Relaxed structures from a DFT study of C on Si's site near the interface of SiO2 on the polar faces of 4H-SiC

They can include metastable forms and reference structures, such as a clean host or a free molecule. Learned potentials proposed many of the starting structures, and made any amorphous part.

A periodic cell (C92H8O63Si119), relaxed in HSE06:
282
Lattice="11.0972 0 0 -0.4268 11.089 0 -0.8096 0.6209 25.9901" pbc="T T T"
C 4.056 4.634 0.525
C 4.936 1.632 0.667
C 6.157 6.864 0.731
C 3.163 7.628 0.656
C 8.271 9.031 0.719
C 10.851 0.114 0.788
C 7.966 1.044 0.76
C 1.884 2.377 0.795
C 10.014 3.046 0.824
C 7.032 3.89 0.799
C 0.966 5.302 0.756
C 9.183 6.068 0.833
C 0.183 8.288 0.823
C 5.311 9.818 0.811
C 2.317 10.562 0.789
Si 2.749 5.853 1.195
Si 3.627 2.895 1.255
Si 5.736 5.129 1.314
Si 7.042 10.326 1.306
Si 1.456 0.655 1.417
Si 6.598 2.174 1.371
Si 0.605 3.578 1.415
Si 8.736 4.318 1.414
Si 7.857 7.325 1.379
Si 4.874 8.088 1.356
Si 1.888 8.823 1.375
Si 9.981 9.498 1.383
Si 4.037 11.043 1.384
Si 9.633 1.357 1.532
Si -0.231 6.59 1.47
C 2.748 5.844 3.143
C 3.62 2.894 3.181
C 5.729 5.112 3.213
C 4.872 8.075 3.237
C 9.999 9.521 3.248
C 7.049 10.31 3.227
C 1.462 0.656 3.299
C 6.596 2.148 3.252
C 0.616 3.612 3.288
C 8.735 4.353 3.282
C -0.232 6.585 3.326
C 7.884 7.327 3.267
C 1.89 8.812 3.266
C 4.039 11.035 3.26
C 9.603 1.372 3.369
Si 2.342 4.125 3.836
Si 4.447 6.341 3.836
Si 6.18 0.425 3.876
Si 3.183 1.171 3.872
Si 0.21 1.898 3.943
Si 8.301 2.623 3.905
Si 5.312 3.384 3.855
Si 10.441 4.853 3.909
Si 7.444 5.598 3.868
Si 1.495 7.073 3.871
Si 9.589 7.846 3.935
Si 6.587 8.571 3.855
Si 3.596 9.31 3.88
Si 0.576 10.014 3.926
Si 8.757 10.72 3.946
C 2.345 4.125 5.742
C 4.454 6.343 5.735
C 6.574 8.564 5.747
C 6.204 0.403 5.762
C 3.17 1.146 5.769
C 0.203 1.913 5.809
C 8.312 2.599 5.78
C 5.318 3.376 5.752
C 10.435 4.887 5.781
C 7.469 5.612 5.754
C 1.496 7.071 5.759
C 9.631 8.013 5.847
C 3.568 9.311 5.768
C 0.418 9.973 5.852
C 8.876 10.61 5.855
Si 1.441 0.643 6.414
Si 9.607 1.349 6.396
Si 6.594 2.129 6.383
Si 3.607 2.882 6.391
Si 0.638 3.649 6.387
Si 8.736 4.352 6.377
Si 5.739 5.119 6.364
Si 2.764 5.843 6.389
Si -0.222 6.635 6.381
Si 7.887 7.37 6.372
Si 4.864 8.07 6.376
Si 1.851 8.802 6.4
C 10.006 9.534 6.408
Si 7.063 10.252 6.406
Si 4.047 11.018 6.395
C 10.01 9.535 8.063
C 8.732 4.354 8.249
C 5.728 5.113 8.242
C -0.211 6.583 8.245
C 7.859 7.332 8.235
C 1.481 0.673 8.291
C 9.578 1.392 8.256
C 6.582 2.125 8.26
C 3.614 2.884 8.285
C 0.645 3.634 8.258
C 2.76 5.842 8.28
C 4.882 8.066 8.264
C 1.907 8.798 8.278
C 7.014 10.28 8.285
C 4.038 11.021 8.286
Si 10.043 3.105 8.844
Si 6.992 3.857 8.832
Si 9.162 6.115 8.815
Si 0.182 8.317 8.845
Si 8.316 9.052 8.847
Si 7.876 0.917 8.91
Si 4.884 1.652 8.939
Si 1.909 2.404 8.92
Si 4.035 4.608 8.914
Si 1.054 5.35 8.908
Si 6.162 6.834 8.882
Si 3.186 7.566 8.913
Si 5.31 9.783 8.918
Si 2.333 10.524 8.908
Si -0.667 11.247 8.852
C 10.054 3.091 10.701
C 6.982 3.848 10.679
C 9.161 6.118 10.658
C 0.181 8.309 10.747
C 7.877 0.924 10.814
C 1.906 2.411 10.821
C 4.038 4.61 10.817
C 1.051 5.346 10.812
C 6.165 6.833 10.775
C 3.19 7.569 10.813
C 8.312 9.05 10.754
C 5.311 9.784 10.817
C 2.331 10.526 10.791
C -0.671 11.258 10.756
C 4.88 1.651 10.863
Si 8.732 4.353 11.079
Si 1.468 0.672 11.384
Si 9.589 1.419 11.43
Si 6.606 2.165 11.443
Si 0.603 3.623 11.449
Si 5.772 5.095 11.38
Si 2.763 5.844 11.446
Si -0.261 6.568 11.372
Si 7.886 7.304 11.362
Si 1.89 8.802 11.395
Si 10.013 9.543 11.376
Si 7.026 10.279 11.416
Si 3.6 2.902 11.494
Si 4.899 8.061 11.455
Si 4.024 10.998 11.472
C 8.74 4.338 12.801
C 1.471 0.677 13.243
C 10.015 9.558 13.242
C 5.818 5.082 13.258
C 2.783 5.859 13.349
C -0.285 6.536 13.273
C 7.901 7.273 13.258
C 1.872 8.795 13.271
C 7.022 10.277 13.307
C 9.584 1.45 13.408
C 6.622 2.177 13.372
C 0.563 3.627 13.399
C 4.917 8.055 13.393
C 4.018 10.979 13.393
C 3.581 2.922 13.453
Si 10.194 4.795 13.827
Si 7.639 5.438 13.774
Si 9.595 7.815 13.824
Si 3.157 1.146 13.946
Si 8.358 2.881 13.857
Si 5.349 3.415 13.95
Si 4.554 6.298 13.911
Si 1.418 7.072 13.877
Si 6.664 8.526 13.941
Si 0.615 10.045 13.864
Si 8.729 10.773 13.91
Si 6.171 0.428 13.952
Si 0.223 1.872 13.976
Si 2.244 4.197 14.033
Si 3.551 9.213 14.018
C 8.723 4.411 15.116
H 1.253 7.145 15.324
O 4.792 6.162 15.538
O 9.54 7.942 15.453
O 0.665 10.211 15.508
O 8.736 10.509 15.54
O 6.07 0.443 15.569
O 2.944 1.023 15.575
O 0.421 1.652 15.636
O 5.512 3.63 15.579
O 1.987 4.484 15.649
O 6.993 8.559 15.571
O 3.316 8.935 15.635
Si 8.489 8.999 16.105
Si 1.521 0.539 16.202
H 8.707 4.453 16.201
Si 5.182 4.915 16.506
Si 6.213 0.752 17.134
H 10.387 1.764 17.077
Si 2.396 5.136 17.084
O 2.438 6.75 17.074
Si 3.068 8.247 17.097
O 7.443 1.776 17.324
O 3.876 4.572 17.39
O 6.265 5.279 17.641
O 4.878 1.467 17.727
O 8.75 8.939 17.673
O 4.523 8.194 17.784
O 1.214 11.488 17.802
O 10.011 1.549 17.939
O 6.055 10.41 17.854
O 2.07 9.095 18.049
O 1.508 4.595 18.322
Si 8.602 2.158 18.382
O 8.709 3.78 18.507
Si 5.568 9.073 18.63
O 8.942 6.48 18.705
Si 8.384 7.988 18.921
Si 1.472 10.319 18.924
O 6.774 8.076 19.027
Si 4.545 2.22 19.127
Si 5.869 5.039 19.235
O 2.986 2.611 19.27
O 5.475 3.486 19.4
Si 8.687 5.074 19.481
Si 1.882 3.718 19.647
H 4.82 5.937 19.706
O 0.069 10.02 19.655
O 8.176 1.462 19.779
O 4.861 9.556 19.985
O 7.21 5.231 20.122
O 2.511 10.662 20.141
O 0.525 3.016 20.182
O 9.043 8.599 20.247
O 4.959 1.164 20.267
O 9.774 4.851 20.647
Si 4.057 10.769 20.658
Si 10.088 9.687 20.811
O 2.432 4.661 20.875
Si 8.674 1.164 21.279
Si -0.517 3.599 21.289
O 9.245 10.974 21.309
O 9.545 2.457 21.736
O 1.055 6.696 21.775
O -0.248 9.005 22.069
O 7.349 0.939 22.205
Si 1.656 5.243 22.18
O 4.515 10.692 22.211
O 0.413 4.215 22.485
Si 0.196 7.634 22.774
Si 5.622 11.531 23.063
O 9.977 6.79 23.24
O 2.534 5.489 23.517
O 5.223 1.569 23.846
O 1.148 7.928 24.056
O 8.833 4.465 24.153
O 9.76 2.038 24.348
O 4.123 3.701 24.255
O 5.071 5.999 24.34
O 3.931 8.188 24.308
O 6.672 8.249 24.315
O 6.162 10.651 24.293
O 2.627 1.586 24.398
O 2.381 10.122 24.369
O 8.707 10.385 24.37
O -0.001 11.252 24.366
Si 9.591 5.882 24.512
Si 3.677 5.174 24.627
Si 4.083 2.204 24.772
Si 2.435 8.568 24.795
Si 5.315 7.518 24.854
Si 7.308 9.68 24.855
Si 1.498 11.327 24.937
Si 9.632 11.635 24.917
Si 8.8 3.121 25.089
O -0.101 5.678 25.334
O 7.454 2.136 25.374
O 8.552 6.769 25.391
H 0.987 2.997 25.692
H 6.253 4.499 25.695
H -0.635 8.852 25.72
H 4.484 10.453 25.708

A periodic cell (C92H8O63Si119, charge -1, net moment 1 μB), relaxed in HSE06:
282
Lattice="11.0972 0 0 -0.4268 11.089 0 -0.8096 0.6209 25.9901" pbc="T T T"
C 4.072 4.641 0.522
C 3.183 7.628 0.639
C 4.95 1.637 0.667
C 6.174 6.868 0.728
C 8.289 9.037 0.729
C 10.865 0.118 0.79
C 7.979 1.046 0.77
C 1.901 2.394 0.774
C 10.027 3.047 0.834
C 7.047 3.892 0.802
C 0.978 5.31 0.765
C 9.196 6.071 0.842
C 0.195 8.293 0.825
C 5.326 9.822 0.812
C 2.333 10.567 0.777
Si 2.763 5.86 1.198
Si 3.641 2.904 1.256
Si 5.751 5.134 1.317
Si 7.055 10.327 1.322
Si 1.475 0.674 1.402
Si 6.611 2.177 1.379
Si 0.621 3.584 1.421
Si 8.749 4.32 1.426
Si 7.873 7.33 1.391
Si 4.889 8.09 1.357
Si 1.909 8.822 1.365
Si 10.002 9.505 1.411
Si 4.048 11.046 1.387
Si 9.647 1.354 1.547
Si -0.22 6.6 1.485
C 2.76 5.849 3.141
C 3.637 2.907 3.175
C 5.743 5.118 3.211
C 4.89 8.074 3.231
C 1.925 8.805 3.231
C 7.064 10.309 3.237
C 1.485 0.689 3.261
C 6.608 2.151 3.257
C 0.627 3.62 3.29
C 8.747 4.354 3.291
C -0.225 6.596 3.34
C 7.901 7.331 3.274
C 10.039 9.534 3.275
C 4.051 11.039 3.258
C 9.613 1.366 3.384
Si 2.354 4.132 3.837
Si 4.458 6.346 3.838
Si 6.188 0.425 3.883
Si 3.197 1.185 3.876
Si 0.228 1.896 3.944
Si 8.314 2.621 3.914
Si 5.325 3.392 3.858
Si 10.453 4.861 3.917
Si 7.455 5.601 3.876
Si 1.508 7.089 3.872
Si 6.599 8.569 3.862
Si 3.614 9.309 3.885
Si 0.664 10.045 3.935
Si 9.6 7.868 3.962
Si 8.776 10.706 3.973
C 2.353 4.136 5.742
C 4.46 6.34 5.737
C 0.784 10.087 5.722
C 6.192 0.411 5.766
C 3.223 1.209 5.767
C 0.219 1.907 5.807
C 8.326 2.589 5.786
C 5.337 3.39 5.753
C 10.44 4.899 5.787
C 7.46 5.593 5.76
C 1.506 7.093 5.757
C 6.586 8.55 5.752
C 3.649 9.295 5.769
C 9.567 7.99 5.882
C 8.806 10.586 5.888
Si 1.51 0.644 6.374
Si 9.622 1.322 6.395
Si 6.6 2.129 6.381
Si 3.632 2.906 6.387
Si 0.642 3.646 6.381
Si 8.741 4.347 6.378
Si 5.741 5.116 6.364
Si 2.761 5.856 6.383
Si -0.22 6.661 6.381
Si 7.864 7.34 6.385
Si 4.891 8.063 6.377
Si 1.907 8.847 6.362
Si 7.022 10.25 6.415
Si 4.045 11.026 6.384
C 9.575 9.404 6.57
C 9.928 9.508 8.094
C 5.719 5.107 8.247
C -0.22 6.583 8.246
C 1.476 0.67 8.275
C 9.571 1.384 8.256
C 6.577 2.123 8.261
C 3.611 2.888 8.286
C 0.64 3.632 8.257
C 8.728 4.349 8.253
C 2.753 5.842 8.279
C 7.837 7.315 8.252
C 4.876 8.058 8.272
C 1.901 8.802 8.265
C 6.988 10.274 8.299
C 4.027 11.021 8.284
Si 10.039 3.096 8.837
Si 6.985 3.853 8.83
Si 9.153 6.112 8.816
Si 0.166 8.325 8.819
Si -0.676 11.229 8.825
Si 7.866 0.908 8.906
Si 4.875 1.649 8.931
Si 1.901 2.394 8.906
Si 4.025 4.607 8.912
Si 1.046 5.35 8.899
Si 6.147 6.824 8.891
Si 3.17 7.571 8.903
Si 8.27 9.035 8.879
Si 5.29 9.781 8.919
Si 2.319 10.523 8.893
C 10.045 3.086 10.699
C 6.972 3.843 10.681
C 9.149 6.114 10.663
C 0.166 8.308 10.737
C -0.683 11.248 10.745
C 7.866 0.917 10.817
C 1.896 2.405 10.817
C 4.026 4.606 10.82
C 1.041 5.342 10.809
C 6.149 6.824 10.786
C 3.176 7.565 10.812
C 8.278 9.039 10.784
C 5.293 9.779 10.823
C 2.319 10.523 10.788
C 4.87 1.647 10.863
Si 8.724 4.348 11.076
Si 1.454 0.665 11.373
Si 9.581 1.41 11.418
Si 6.595 2.159 11.438
Si 0.594 3.619 11.439
Si 5.759 5.087 11.38
Si 2.752 5.842 11.44
Si -0.271 6.568 11.363
Si 7.868 7.294 11.372
Si 1.874 8.8 11.384
Si 9.994 9.536 11.367
Si 7.006 10.273 11.424
Si 3.588 2.896 11.485
Si 4.883 8.056 11.453
Si 4.008 10.994 11.466
C 8.728 4.333 12.8
C 1.458 0.671 13.239
C 10.002 9.552 13.241
C 5.806 5.075 13.262
C 2.772 5.854 13.348
C -0.296 6.532 13.271
C 7.888 7.262 13.271
C 1.86 8.791 13.267
C 7.006 10.274 13.317
C 9.574 1.443 13.405
C 6.611 2.172 13.372
C 0.553 3.622 13.397
C 4.905 8.05 13.397
C 4.006 10.975 13.393
C 3.569 2.916 13.451
Si 10.184 4.79 13.821
Si 7.628 5.43 13.776
Si 9.584 7.809 13.822
Si 3.144 1.141 13.94
Si 8.349 2.874 13.852
Si 5.337 3.408 13.947
Si 4.542 6.292 13.908
Si 1.406 7.068 13.872
Si 6.652 8.52 13.945
Si 0.602 10.04 13.857
Si 8.718 10.769 13.907
Si 6.157 0.424 13.952
Si 0.211 1.866 13.969
Si 2.234 4.192 14.027
Si 3.538 9.21 14.012
C 8.715 4.401 15.115
H 1.245 7.14 15.32
O 4.779 6.156 15.54
O 9.533 7.938 15.455
O 0.655 10.205 15.506
O 8.728 10.506 15.54
O 6.057 0.444 15.573
O 2.933 1.021 15.572
O 0.409 1.647 15.634
O 5.499 3.621 15.581
O 1.983 4.478 15.649
O 6.983 8.556 15.578
O 3.306 8.935 15.634
Si 8.481 8.996 16.102
Si 1.511 0.533 16.195
H 8.701 4.441 16.2
Si 5.173 4.909 16.502
Si 6.205 0.753 17.133
H 10.376 1.756 17.057
Si 2.391 5.133 17.079
O 2.433 6.747 17.076
Si 3.062 8.244 17.093
O 7.434 1.778 17.33
O 3.87 4.57 17.395
O 6.259 5.272 17.638
O 4.87 1.467 17.728
O 8.745 8.938 17.671
O 4.518 8.195 17.782
O 1.208 11.482 17.798
O 10.007 1.553 17.926
O 6.048 10.413 17.858
O 2.068 9.09 18.052
O 1.502 4.595 18.321
Si 8.6 2.157 18.38
O 8.706 3.779 18.511
Si 5.562 9.073 18.628
O 8.936 6.479 18.709
Si 8.379 7.989 18.92
Si 1.471 10.317 18.922
O 6.768 8.076 19.026
Si 4.537 2.219 19.128
Si 5.863 5.037 19.23
O 2.977 2.608 19.27
O 5.466 3.486 19.403
Si 8.682 5.073 19.485
Si 1.877 3.719 19.645
H 4.815 5.938 19.701
O 0.068 10.017 19.654
O 8.184 1.459 19.778
O 4.855 9.554 19.985
O 7.202 5.229 20.12
O 2.51 10.662 20.139
O 0.519 3.019 20.18
O 9.039 8.6 20.246
O 4.954 1.164 20.266
O 9.768 4.851 20.652
Si 4.056 10.769 20.662
Si 10.09 9.683 20.813
O 2.433 4.658 20.872
Si 8.677 1.161 21.281
Si -0.518 3.601 21.294
O 9.25 10.973 21.308
O 9.546 2.456 21.736
O 1.056 6.69 21.771
O -0.245 8.997 22.065
O 7.35 0.936 22.199
Si 1.663 5.241 22.183
O 4.521 10.693 22.211
O 0.418 4.213 22.484
Si 0.204 7.63 22.779
Si 5.629 11.53 23.07
O 9.984 6.788 23.245
O 2.548 5.486 23.512
O 5.234 1.575 23.842
O 1.17 7.927 24.043
O 8.85 4.463 24.159
O 4.137 3.705 24.251
O 5.082 6.006 24.332
O 3.953 8.198 24.294
O 6.688 8.256 24.314
O 6.175 10.652 24.293
O 2.644 1.587 24.387
O 9.769 2.039 24.35
O 2.388 10.124 24.354
O 8.718 10.39 24.368
O 0.011 11.259 24.361
Si 9.598 5.884 24.524
Si 3.692 5.178 24.631
Si 4.095 2.209 24.777
Si 2.456 8.572 24.789
Si 5.332 7.524 24.855
Si 7.324 9.684 24.868
Si 1.511 11.331 24.934
Si 9.644 11.637 24.927
Si 8.814 3.12 25.103
O -0.091 5.696 25.34
O 7.466 2.136 25.381
O 8.552 6.765 25.397
H 1.007 3.038 25.671
H 6.272 4.5 25.699
H -0.643 8.857 25.722
H 4.502 10.459 25.71
